Relaxed point defects in Zr3O3N2 (Cm)

Each is one defect in a periodic cell, named by the atoms that it adds and removes. Nearby atoms may have rearranged, and its site needn't be the most stable one. Unless it was free, the lattice is the bulk crystal's, which may come from another functional.

One interstitial He atom (HeN20O30Zr30), relaxed in r2SCAN with the lattice free:
81
Lattice="-10.601 0 -0.0016 0.0728 0 -10.6578 15.8286 -10.1346 10.6602" pbc="T T T"
N -4.549 0.001 -10.577
O -1.843 -0.006 -10.094
O -9.408 0 -8.723
Zr -3.44 -0.001 -8.677
O -7.21 -2.027 -7.269
O -1.907 -0.003 -7.27
N 0.677 -2.027 -6.9
N -4.623 0.001 -6.905
Zr -5.23 -2.027 -6.67
Zr -2.989 -4.056 -5.361
Zr 2.31 -2.027 -5.352
N 1.707 -4.056 -5.234
N -3.597 -2.027 -5.24
O -0.974 -4.079 -4.805
O -6.278 -2.027 -4.802
Zr 5.88 -6.078 -3.431
Zr 0.583 -4.066 -3.432
Zr -4.725 -2.027 -3.434
N 1.341 -6.084 -3.306
N -3.962 -4.053 -3.306
He -1.569 -2.027 -3.31
N 1.334 -2.027 -3.306
N -3.962 -0.001 -3.306
O 9.639 -8.108 -1.893
O 4.339 -6.08 -1.893
O -0.961 -4.088 -1.889
O -6.264 -2.027 -1.896
O 12.378 -8.107 -1.463
O 7.077 -6.081 -1.463
O 1.78 -4.056 -1.466
O -3.522 -2.027 -1.462
Zr 7.616 -8.107 -1.401
Zr 2.315 -6.082 -1.402
Zr -2.989 -4.057 -1.399
Zr 2.31 -2.027 -1.407
Zr 10.602 -8.106 -0.028
Zr 5.301 -6.082 -0.029
Zr 0 -4.057 -0.031
Zr -5.302 -2.027 -0.032
N 5.983 -8.107 0.084
N 0.683 -6.082 0.083
N 5.979 -4.055 0.082
N 0.678 -2.027 0.078
O 8.688 -8.105 0.564
O 3.387 -6.084 0.563
O -1.915 -4.048 0.563
O -7.217 -2.027 0.56
O 11.722 -8.108 1.938
O 6.421 -6.08 1.937
O 1.12 -4.054 1.937
O -4.185 -2.027 1.935
Zr 7.09 -8.108 1.983
Zr 1.789 -6.081 1.982
Zr -3.513 -4.053 1.981
Zr 1.788 -2.027 1.982
O 8.623 -8.105 3.391
O 3.322 -6.083 3.39
O -1.98 -4.051 3.388
N 5.908 -8.107 3.755
N 0.607 -6.081 3.754
N 5.905 -4.055 3.755
Zr 5.3 -10.132 3.991
Zr 10.601 -8.107 3.99
Zr 5.3 -6.081 3.99
Zr -0.001 -4.057 3.99
Zr 12.84 -10.132 5.299
Zr 7.544 -8.106 5.302
Zr 2.243 -6.083 5.301
N 6.935 -10.132 5.425
N 12.233 -8.108 5.423
N 6.933 -6.081 5.423
O 14.855 -10.109 5.855
O 9.554 -8.109 5.858
O 4.254 -6.08 5.857
Zr 5.81 -10.122 7.226
Zr 11.107 -8.11 7.228
N 6.569 -8.104 7.353
O 14.868 -10.1 8.771
O 7.008 -10.132 9.192
Zr 12.84 -10.131 9.261
Zr 5.228 -10.132 10.628
